Relaxed point defects in NaMgRb13Ge16 (P21/c)

Each is one defect in a periodic cell, named by the atoms that it adds and removes. Nearby atoms may have rearranged, and its site needn't be the most stable one. Unless it was free, the lattice is the bulk crystal's, which may come from another functional.

Mg in place of one Na atom (Ge64Mg5Na3Rb52, charge +1), relaxed in r2SCAN:
124
Lattice="13.0821 0 -13.2267 -0.1548 13.2146 -13.2199 0.1548 13.2146 13.2199" pbc="T T T"
Ge 12.363 9.299 -20.912
Ge 9.029 14.12 -20.326
Rb 12.95 13.188 -19.748
Rb 9.451 10.703 -19.287
Ge 5.421 12.714 -17.322
Rb 10.594 7.225 -16.839
Rb 8.786 13.82 -16.61
Ge 12.158 12.484 -16.008
Ge 10.497 10.573 -15.927
Ge 9.012 17.375 -15.686
Rb 7.041 9.922 -15.636
Rb 12.413 16.184 -15.594
Ge 12.461 10.512 -14.306
Ge 12.58 23.823 -14.18
Ge 7.068 17.293 -14.11
Ge 10.489 12.211 -14.006
Rb 3.128 10.852 -13.886
Ge 9.108 5.709 -13.72
Ge 9.12 18.934 -13.705
Rb 13.061 6.708 -13.288
Mg 6.463 6.607 -13.223
Rb 9.545 9.121 -12.68
Rb 9.557 22.322 -12.657
Ge 2.36 14.112 -12.584
Rb 9.861 15.526 -12.599
Ge 5.875 9.149 -12.343
Ge 3.94 9.073 -10.753
Rb 0.546 10.16 -10.806
Rb 5.893 16.488 -10.83
Ge 5.481 7.087 -10.706
Ge 2.296 15.721 -10.659
Ge 5.46 20.279 -10.711
Ge 0.661 13.815 -10.562
Rb 10.668 12.609 -10.23
Rb 10.613 25.779 -10.151
Rb 8.843 6.025 -9.984
Rb 8.841 19.21 -9.987
Rb 4.154 12.575 -9.866
Rb 2.314 19.176 -9.639
Ge 12.227 7.34 -9.379
Ge 12.215 20.531 -9.393
Ge 10.579 9.261 -9.301
Ge 10.554 22.442 -9.313
Ge 9.06 2.481 -9.076
Ge 7.515 13.694 -9.134
Ge 9.06 15.683 -9.086
Rb 12.449 3.606 -8.998
Rb 7.113 9.879 -9.015
Rb 12.478 16.843 -8.979
Rb 7.084 23.083 -9.014
Ge 12.544 9.317 -7.679
Ge 7.135 2.556 -7.478
Ge 7.12 15.763 -7.5
Ge 10.561 7.626 -7.374
Ge 10.553 20.812 -7.387
Rb 3.176 8.911 -7.233
Rb 3.447 15.703 -7.175
Rb 3.165 22.122 -7.249
Ge 9.173 14.12 -7.109
Mg 6.541 0 -6.613
Mg 6.541 13.215 -6.614
Rb 9.634 10.727 -6.053
Ge 3.909 12.309 -6.119
Rb 9.917 4.307 -5.978
Rb 9.906 17.519 -5.995
Ge 2.521 18.803 -5.854
Ge 2.531 5.616 -5.841
Ge 5.962 10.667 -5.728
Ge 5.946 23.873 -5.749
Ge 0.538 17.111 -5.549
Rb 5.998 3.346 -4.214
Rb 0.603 9.586 -4.25
Rb 5.969 16.551 -4.212
Rb 0.633 22.824 -4.232
Ge 4.022 23.949 -4.151
Ge 4.022 10.746 -4.142
Ge 5.567 12.736 -4.094
Ge 2.526 3.987 -3.915
Ge 2.503 17.168 -3.927
Ge 0.854 19.089 -3.85
Ge 0.866 5.899 -3.838
Rb 10.769 7.253 -3.589
Rb 8.927 13.854 -3.361
Rb 4.241 7.22 -3.241
Rb 4.238 20.404 -3.243
Rb 2.469 0.649 -3.076
Rb 2.414 13.82 -2.997
Ge 12.421 12.614 -2.666
Ge 10.786 10.707 -2.57
Ge 7.622 6.15 -2.518
Ge 9.141 17.356 -2.475
Ge 7.601 19.343 -2.521
Rb 7.189 9.941 -2.398
Rb 12.535 16.269 -2.423
Ge 7.206 17.28 -0.884
Rb 3.524 4.107 -0.571
Rb 3.22 10.903 -0.628
Ge 10.722 12.315 -0.644
Rb 3.537 17.309 -0.548
Mg -0.001 -0.001 -0.001
Mg 6.618 6.607 -0.004
Na 0 13.215 -0.001
Rb 0.02 19.721 0.06
Ge 3.963 7.496 0.478
Ge 3.974 20.72 0.493
Rb 9.952 15.575 0.658
Ge 2.593 14.218 0.779
Ge 6.015 9.136 0.883
Ge 0.502 2.604 0.951
Ge 0.621 15.917 1.079
Rb 0.669 10.246 2.367
Rb 6.041 16.507 2.409
Ge 4.07 9.054 2.459
Ge 2.585 15.857 2.701
Ge 0.924 13.945 2.781
Rb 4.296 12.609 3.384
Rb 2.489 19.204 3.611
Ge 7.661 13.715 4.095
Rb 3.631 15.726 6.06
Rb 0.132 13.243 6.522
Na 0.077 6.605 6.607
Na 0.082 19.82 6.603
Ge 4.053 12.309 7.099
Ge 0.719 17.13 7.683

One interstitial Rb atom (Ge64Mg4Na4Rb53, charge +1), relaxed in r2SCAN:
125
Lattice="13.0821 0 -13.2267 -0.1548 13.2146 -13.2199 0.1548 13.2146 13.2199" pbc="T T T"
Rb 10.565 12.589 -23.417
Rb 12.377 16.849 -22.179
Ge 12.399 9.307 -20.936
Ge 9.008 14.032 -20.43
Na 12.996 19.824 -19.817
Rb 9.481 10.677 -19.294
Ge 5.413 12.711 -17.322
Rb 10.578 7.187 -16.812
Rb 8.801 13.763 -16.632
Ge 12.183 12.458 -16.011
Ge 10.503 10.558 -15.922
Rb 7.042 9.893 -15.659
Ge 8.986 17.286 -15.683
Rb 12.399 16.179 -15.591
Ge 12.465 10.482 -14.31
Ge 12.365 23.75 -14.242
Ge 7.06 17.232 -14.08
Ge 10.518 12.202 -14.003
Rb 3.119 10.919 -13.844
Ge 9.116 5.686 -13.711
Ge 9.109 18.89 -13.733
Mg 6.482 6.597 -13.217
Na -0.149 13.214 -13.203
Mg 6.487 19.814 -13.241
Rb 9.559 9.111 -12.679
Rb 9.549 22.279 -12.665
Rb 9.841 15.488 -12.596
Rb 10.119 2.465 -12.531
Ge 5.906 9.173 -12.378
Ge 2.473 14.216 -12.449
Rb 0.551 10.238 -10.858
Ge 3.979 9.124 -10.78
Rb 5.939 16.504 -10.789
Ge 5.528 7.15 -10.701
Ge 5.553 20.41 -10.746
Ge 2.481 15.862 -10.534
Ge 0.802 13.963 -10.444
Rb 10.71 12.596 -10.202
Rb 8.911 6.035 -10.01
Rb 8.88 19.204 -9.991
Rb 4.17 12.646 -9.807
Rb 2.37 19.234 -9.659
Ge 12.254 7.336 -9.38
Ge 12.244 20.548 -9.419
Ge 10.589 9.248 -9.312
Ge 10.586 22.459 -9.328
Ge 9.055 2.459 -9.118
Ge 7.551 13.694 -9.108
Ge 9.093 15.684 -9.067
Rb 7.139 9.928 -9.04
Rb 12.529 16.841 -9.02
Rb 7.134 23.112 -9.016
Ge 12.544 9.315 -7.683
Ge 7.133 2.506 -7.512
Ge 7.167 15.76 -7.463
Ge 10.571 7.614 -7.385
Ge 10.588 20.82 -7.405
Rb 3.177 8.952 -7.252
Rb 3.459 15.746 -7.155
Rb 3.143 22.128 -7.24
Ge 9.223 14.11 -7.106
Rb -0.049 13.216 -6.582
Mg 6.565 13.231 -6.578
Rb 13.152 13.22 -6.612
Rb 9.634 10.708 -6.068
Rb 9.916 4.263 -5.997
Ge 3.931 12.387 -6.023
Rb 9.938 17.512 -5.978
Ge 2.52 5.594 -5.864
Ge 2.506 18.818 -5.832
Ge 5.928 23.866 -5.758
Ge 5.955 10.688 -5.744
Ge 0.538 17.12 -5.519
Rb 0.591 9.567 -4.284
Rb 5.976 3.252 -4.192
Rb 5.968 16.491 -4.179
Rb 0.555 22.816 -4.204
Ge 4.038 10.729 -4.131
Ge 4.012 23.945 -4.145
Ge 5.646 12.677 -4.006
Ge 2.515 3.959 -3.934
Ge 0.854 5.872 -3.856
Ge 2.508 17.183 -3.905
Ge 0.85 19.095 -3.819
Rb 10.745 7.188 -3.597
Rb 9.044 13.841 -3.523
Rb 4.203 7.164 -3.246
Rb 4.224 20.417 -3.242
Rb 2.398 0.602 -3.008
Rb 2.43 13.835 -2.999
Ge 10.582 10.591 -2.667
Ge 12.249 12.495 -2.741
Rb 7.204 9.65 -2.593
Ge 7.582 6.039 -2.539
Ge 7.558 19.216 -2.496
Rb 12.597 16.191 -2.391
Ge 9.162 17.286 -2.428
Ge 7.264 17.19 -0.778
Rb 3.049 10.783 -0.7
Ge 10.556 12.258 -0.75
Rb 3.564 4.097 -0.562
Rb 3.571 17.333 -0.551
Rb 0.029 6.62 -0.032
Na 0.044 13.2 -0.012
Rb 0.009 19.815 -0.002
Rb 6.734 13.139 0.122
Ge 4.012 7.536 0.459
Ge 4.008 20.733 0.495
Ge 6.03 9.226 0.775
Ge 2.71 14.165 0.777
Ge 0.735 15.885 1.022
Ge 0.677 2.723 1.069
Ge 4.114 9.136 2.407
Rb 0.674 10.231 2.361
Rb 6.043 16.749 2.571
Ge 2.658 15.842 2.681
Ge 0.993 13.935 2.751
Rb 4.185 12.575 3.567
Rb 2.507 19.238 3.578
Ge 7.613 13.712 3.996
Rb 3.611 15.708 6.071
Mg 6.69 13.179 6.578
Na 0.091 19.817 6.587
Ge 4.032 12.315 7.125
Ge 0.701 17.112 7.669

One Rb vacancy (Ge64Mg4Na4Rb51, charge -1), relaxed in r2SCAN:
123
Lattice="13.0821 0 -13.2267 -0.1548 13.2146 -13.2199 0.1548 13.2146 13.2199" pbc="T T T"
Na 12.921 13.211 -26.427
Rb 10.693 12.651 -23.112
Rb 12.389 16.622 -22.059
Ge 12.401 9.206 -20.979
Ge 8.929 14.209 -20.278
Rb 9.714 10.877 -19.316
Ge 5.373 12.751 -17.333
Rb 10.614 7.247 -16.817
Rb 10.611 20.407 -16.816
Rb 8.761 13.79 -16.574
Ge 10.443 10.57 -15.862
Ge 12.058 12.504 -15.925
Ge 8.976 17.331 -15.692
Rb 7.018 9.929 -15.641
Rb 12.407 16.205 -15.61
Ge 12.436 10.489 -14.279
Ge 12.461 23.715 -14.282
Ge 7.05 17.253 -14.093
Rb 3.068 10.917 -13.854
Ge 10.45 12.163 -13.894
Ge 9.119 5.69 -13.698
Ge 9.093 18.911 -13.724
Mg 6.478 6.619 -13.22
Rb 9.532 9.078 -12.641
Ge 2.474 14.267 -12.551
Rb 9.858 15.514 -12.59
Rb 9.543 22.311 -12.645
Ge 5.876 9.178 -12.351
Ge 3.949 9.098 -10.752
Rb 0.517 10.227 -10.833
Rb 5.906 16.501 -10.803
Ge 5.504 7.117 -10.702
Ge 5.456 20.302 -10.715
Ge 2.482 15.86 -10.584
Ge 0.866 13.927 -10.521
Rb 10.701 12.6 -10.191
Rb 8.885 6.008 -9.985
Rb 8.808 19.187 -9.99
Rb 4.163 12.64 -9.87
Rb 2.311 19.184 -9.627
Ge 12.229 7.331 -9.37
Ge 12.151 20.458 -9.437
Ge 10.573 9.253 -9.293
Ge 10.559 22.429 -9.323
Ge 9.028 2.509 -9.066
Ge 7.55 13.679 -9.111
Ge 9.072 15.68 -9.065
Rb 7.113 9.915 -8.992
Rb 12.482 16.822 -8.985
Rb 7.119 23.097 -9
Ge 12.549 9.323 -7.689
Ge 7.026 2.582 -7.553
Ge 7.119 15.746 -7.49
Ge 10.574 7.634 -7.36
Ge 10.531 20.8 -7.391
Rb 3.15 22.141 -7.251
Rb 3.179 8.901 -7.228
Ge 9.193 14.126 -7.081
Rb 3.21 15.552 -7.129
Mg 6.565 13.2 -6.591
Na -0.063 19.848 -6.592
Na 13.143 19.796 -6.634
Ge 3.994 12.22 -6.166
Rb 9.9 4.313 -5.997
Rb 9.667 10.738 -6.03
Rb 9.929 17.503 -5.973
Ge 2.506 5.581 -5.866
Ge 2.55 18.842 -5.834
Ge 6.052 10.633 -5.672
Ge 5.962 23.897 -5.732
Ge 0.524 17.224 -5.466
Rb 0.537 9.811 -4.39
Rb 5.966 3.299 -4.232
Ge 4.052 10.705 -4.158
Rb 5.96 16.547 -4.224
Rb 0.596 22.824 -4.24
Ge 4.007 23.963 -4.159
Ge 5.566 12.712 -4.078
Ge 2.505 3.963 -3.932
Ge 0.849 5.885 -3.855
Ge 2.521 17.215 -3.902
Ge 0.93 19.187 -3.789
Rb 2.23 13.78 -3.333
Rb 8.906 13.798 -3.33
Rb 4.195 7.208 -3.241
Rb 4.271 20.457 -3.236
Ge 12.281 12.476 -2.756
Ge 10.637 10.548 -2.657
Ge 7.575 6.097 -2.524
Ge 9.16 17.35 -2.462
Ge 7.622 19.342 -2.509
Rb 7.19 9.897 -2.387
Rb 12.566 16.196 -2.354
Ge 7.217 17.274 -0.884
Rb 3.228 10.942 -0.679
Ge 10.639 12.188 -0.73
Rb 3.548 4.138 -0.585
Rb 3.538 17.334 -0.579
Rb -0.001 6.608 0
Mg 6.601 6.597 -0.005
Na 0.001 13.221 -0.019
Rb -0.001 19.823 0
Ge 3.961 7.528 0.472
Ge 3.986 20.735 0.498
Ge 2.594 14.242 0.724
Rb 10.007 15.489 0.673
Ge 6.02 9.156 0.881
Ge 0.644 2.727 1.052
Ge 0.619 15.932 1.056
Rb 0.668 10.235 2.348
Rb 6.044 16.534 2.383
Ge 4.075 9.08 2.457
Ge 0.952 13.956 2.75
Ge 2.598 15.881 2.651
Rb 4.326 12.631 3.326
Rb 2.467 19.237 3.589
Ge 7.668 13.717 4.073
Rb 3.567 15.692 6.026
Rb 0.076 13.215 6.61
Mg 6.668 13.229 6.586
Ge 4.042 12.302 7.076
Ge 0.685 17.107 7.684
Rb 2.531 13.831 10.186

Na in place of one Mg atom (Ge64Mg3Na5Rb52, charge -1), relaxed in r2SCAN:
124
Lattice="13.0821 0 -13.2267 -0.1548 13.2146 -13.2199 0.1548 13.2146 13.2199" pbc="T T T"
Rb 12.341 16.834 -22.185
Ge 12.382 9.324 -20.924
Ge 9.032 14.12 -20.326
Rb 9.48 10.715 -19.294
Ge 5.405 12.727 -17.319
Rb 10.601 7.213 -16.83
Rb 8.778 13.818 -16.6
Ge 12.131 12.483 -16.005
Ge 10.474 10.571 -15.922
Ge 8.993 17.357 -15.696
Rb 7.026 9.925 -15.63
Rb 12.417 16.19 -15.585
Ge 12.443 10.515 -14.306
Ge 12.45 23.733 -14.316
Ge 7.061 17.283 -14.105
Ge 10.47 12.209 -13.998
Rb 3.082 10.906 -13.845
Ge 9.109 5.704 -13.716
Ge 9.11 18.924 -13.724
Mg 6.464 6.608 -13.224
Rb 13.076 19.812 -13.219
Rb 9.539 9.124 -12.67
Rb 9.541 22.331 -12.702
Rb 9.838 15.519 -12.604
Ge 2.45 14.205 -12.426
Ge 5.872 9.155 -12.344
Rb 0.532 10.241 -10.851
Ge 3.935 9.086 -10.757
Rb 5.941 16.511 -10.798
Ge 5.48 7.098 -10.706
Ge 5.48 20.299 -10.7
Ge 2.441 15.841 -10.501
Ge 0.777 13.931 -10.432
Rb 10.686 12.636 -10.219
Rb 10.679 25.819 -10.215
Rb 8.853 6.024 -9.995
Rb 8.85 19.225 -9.991
Rb 4.206 12.64 -9.77
Rb 2.337 19.192 -9.62
Ge 12.223 7.333 -9.391
Ge 12.231 20.561 -9.401
Ge 10.568 9.254 -9.312
Ge 10.571 22.473 -9.324
Ge 7.639 13.834 -9.216
Ge 9.205 15.827 -9.203
Ge 9.07 2.477 -9.076
Rb 7.079 9.934 -8.974
Rb 12.514 16.839 -8.972
Rb 7.109 23.091 -9.025
Ge 12.532 9.314 -7.696
Ge 7.277 15.849 -7.579
Ge 7.132 2.547 -7.487
Ge 10.561 7.625 -7.379
Ge 10.568 20.838 -7.401
Rb 3.135 8.917 -7.21
Ge 9.312 14.22 -7.238
Rb 3.158 22.127 -7.246
Rb 3.521 15.657 -7.115
Mg 6.541 0 -6.613
Na -0.077 6.608 -6.61
Rb -0.002 13.174 -6.589
Na 6.544 13.208 -6.622
Rb 13.087 13.256 -6.639
Rb 9.564 10.773 -6.114
Rb 9.925 4.303 -5.981
Ge 3.776 12.209 -5.994
Rb 9.945 17.515 -6.018
Ge 2.515 5.592 -5.826
Ge 2.523 18.805 -5.847
Ge 5.806 10.575 -5.651
Ge 5.95 23.882 -5.739
Ge 0.552 17.116 -5.531
Rb 0.572 9.592 -4.255
Rb 6.007 16.485 -4.25
Rb 5.973 3.338 -4.201
Ge 4.013 23.952 -4.15
Ge 3.881 10.608 -4.024
Ge 5.453 12.597 -4.021
Ge 2.511 3.957 -3.902
Ge 2.517 17.175 -3.916
Ge 0.852 5.869 -3.826
Ge 0.862 19.096 -3.835
Rb 10.747 7.237 -3.607
Rb 8.886 13.79 -3.467
Rb 4.232 7.207 -3.237
Rb 4.231 20.404 -3.233
Rb 2.405 0.611 -3.012
Rb 2.401 13.793 -3.011
Ge 12.308 12.495 -2.797
Ge 10.642 10.588 -2.725
Ge 7.602 6.131 -2.527
Ge 9.148 17.343 -2.469
Ge 7.603 19.33 -2.521
Rb 7.142 9.921 -2.43
Rb 12.551 16.189 -2.374
Ge 7.21 17.274 -0.882
Ge 10.635 12.225 -0.802
Rb 3.245 10.91 -0.623
Rb 3.544 17.307 -0.557
Rb 3.541 4.099 -0.525
Na 0.005 -0.001 -0.004
Rb 0.006 6.617 -0.008
Mg 6.619 6.608 -0.004
Na 0.006 13.215 -0.005
Ge 3.972 7.506 0.498
Ge 3.974 20.726 0.489
Rb 10 15.521 0.617
Ge 2.617 14.222 0.771
Ge 6.022 9.147 0.878
Ge 0.633 2.694 1.088
Ge 0.642 15.914 1.08
Rb 0.667 10.239 2.359
Rb 6.057 16.505 2.404
Ge 4.09 9.073 2.469
Ge 2.61 15.859 2.695
Ge 0.954 13.945 2.777
Rb 4.306 12.612 3.373
Rb 2.482 19.217 3.603
Ge 7.678 13.703 4.092
Rb 3.603 15.714 6.067
Na 0.079 6.609 6.611
Ge 4.051 12.31 7.099
Ge 0.701 17.106 7.698
Rb 0.743 9.595 8.958

One Na vacancy (Ge64Mg4Na3Rb52, charge -1), relaxed in r2SCAN:
123
Lattice="13.0821 0 -13.2267 -0.1548 13.2146 -13.2199 0.1548 13.2146 13.2199" pbc="T T T"
Ge 12.429 9.332 -20.949
Ge 9.032 14.125 -20.323
Rb 9.495 10.726 -19.321
Ge 5.387 12.736 -17.321
Rb 10.593 7.207 -16.823
Rb 8.772 13.816 -16.616
Ge 12.148 12.488 -16.01
Ge 10.489 10.574 -15.93
Ge 8.995 17.354 -15.686
Rb 7.01 9.936 -15.633
Rb 12.41 16.202 -15.585
Ge 12.551 23.757 -14.41
Ge 12.455 10.513 -14.31
Ge 7.054 17.275 -14.1
Ge 10.484 12.211 -14.004
Rb 2.967 10.882 -13.861
Ge 9.11 5.71 -13.717
Ge 9.105 18.932 -13.719
Rb 13.081 6.536 -13.221
Mg 6.463 6.607 -13.223
Rb 9.547 9.108 -12.688
Rb 9.595 22.436 -12.745
Rb 9.842 15.534 -12.591
Ge 5.858 9.161 -12.358
Ge 2.141 14.093 -12.432
Rb 0.478 10.45 -10.979
Ge 3.918 9.093 -10.771
Rb 5.906 16.52 -10.798
Ge 5.48 7.107 -10.707
Ge 5.484 20.307 -10.704
Ge 2.488 15.846 -10.561
Ge 0.745 14.017 -10.286
Rb 10.742 25.902 -10.349
Rb 10.677 12.603 -10.199
Rb 8.865 6.005 -10.008
Rb 8.89 19.26 -10.031
Rb 4.112 12.666 -9.893
Rb 2.318 19.172 -9.637
Ge 12.223 7.338 -9.412
Ge 12.272 20.588 -9.434
Ge 10.562 9.251 -9.323
Ge 10.616 22.508 -9.346
Ge 9.065 2.48 -9.072
Ge 7.523 13.707 -9.129
Ge 9.076 15.693 -9.073
Rb 7.097 9.914 -9.021
Rb 12.492 16.851 -8.973
Rb 7.136 23.112 -9.046
Rb 12.487 3.663 -8.926
Ge 12.53 9.309 -7.71
Ge 7.119 2.54 -7.488
Ge 7.138 15.763 -7.487
Ge 10.563 7.612 -7.402
Ge 10.596 20.854 -7.43
Rb 3.15 8.926 -7.259
Rb 3.168 22.12 -7.255
Rb 3.431 15.716 -7.189
Ge 9.188 14.116 -7.103
Rb -0.07 13.22 -6.67
Mg 6.541 -0.001 -6.614
Mg 6.541 13.215 -6.614
Rb 13.152 13.21 -6.558
Na 13.158 19.817 -6.62
Ge 3.893 12.314 -6.124
Rb 9.914 4.308 -5.974
Rb 9.651 10.713 -6.038
Rb 9.932 17.503 -5.968
Ge 2.485 5.572 -5.8
Ge 2.519 18.817 -5.826
Ge 5.944 10.667 -5.74
Ge 5.963 23.887 -5.74
Ge 0.553 17.12 -5.517
Rb 0.59 9.577 -4.255
Rb 0.597 22.764 -4.302
Rb 5.945 3.315 -4.183
Ge 4.006 10.736 -4.154
Rb 5.985 16.516 -4.206
Ge 4.018 23.947 -4.156
Ge 5.559 12.722 -4.098
Ge 2.466 3.919 -3.883
Ge 2.52 17.178 -3.904
Ge 0.808 5.838 -3.796
Ge 0.859 19.091 -3.816
Rb 10.764 7.256 -3.592
Rb 8.969 13.764 -3.334
Rb 4.191 7.168 -3.197
Rb 4.216 20.424 -3.219
Rb 2.405 13.825 -3.027
Rb 2.338 0.525 -2.882
Ge 12.334 12.409 -2.946
Ge 10.593 10.58 -2.666
Ge 7.599 6.119 -2.524
Ge 9.164 17.337 -2.455
Ge 7.602 19.322 -2.52
Rb 7.176 9.908 -2.43
Rb 12.604 15.976 -2.25
Ge 7.224 17.269 -0.869
Ge 10.941 12.335 -0.798
Rb 3.241 10.894 -0.636
Rb 3.489 3.988 -0.484
Rb 3.536 17.321 -0.539
Mg 6.619 6.605 -0.004
Na 0.001 13.214 0
Rb 0.003 19.891 -0.007
Ge 3.978 7.491 0.491
Ge 3.972 20.719 0.491
Rb 10.118 15.549 0.633
Ge 2.598 14.218 0.777
Ge 6.029 9.149 0.87
Ge 0.627 15.915 1.082
Ge 0.533 2.674 1.18
Rb 0.672 10.226 2.358
Rb 6.073 16.492 2.406
Ge 4.088 9.073 2.456
Ge 2.593 15.855 2.703
Ge 0.934 13.941 2.783
Rb 4.311 12.611 3.389
Rb 2.489 19.222 3.596
Ge 7.697 13.69 4.092
Rb 3.587 15.701 6.093
Na 0.078 6.606 6.609
Ge 4.05 12.302 7.095
Ge 0.653 17.093 7.721
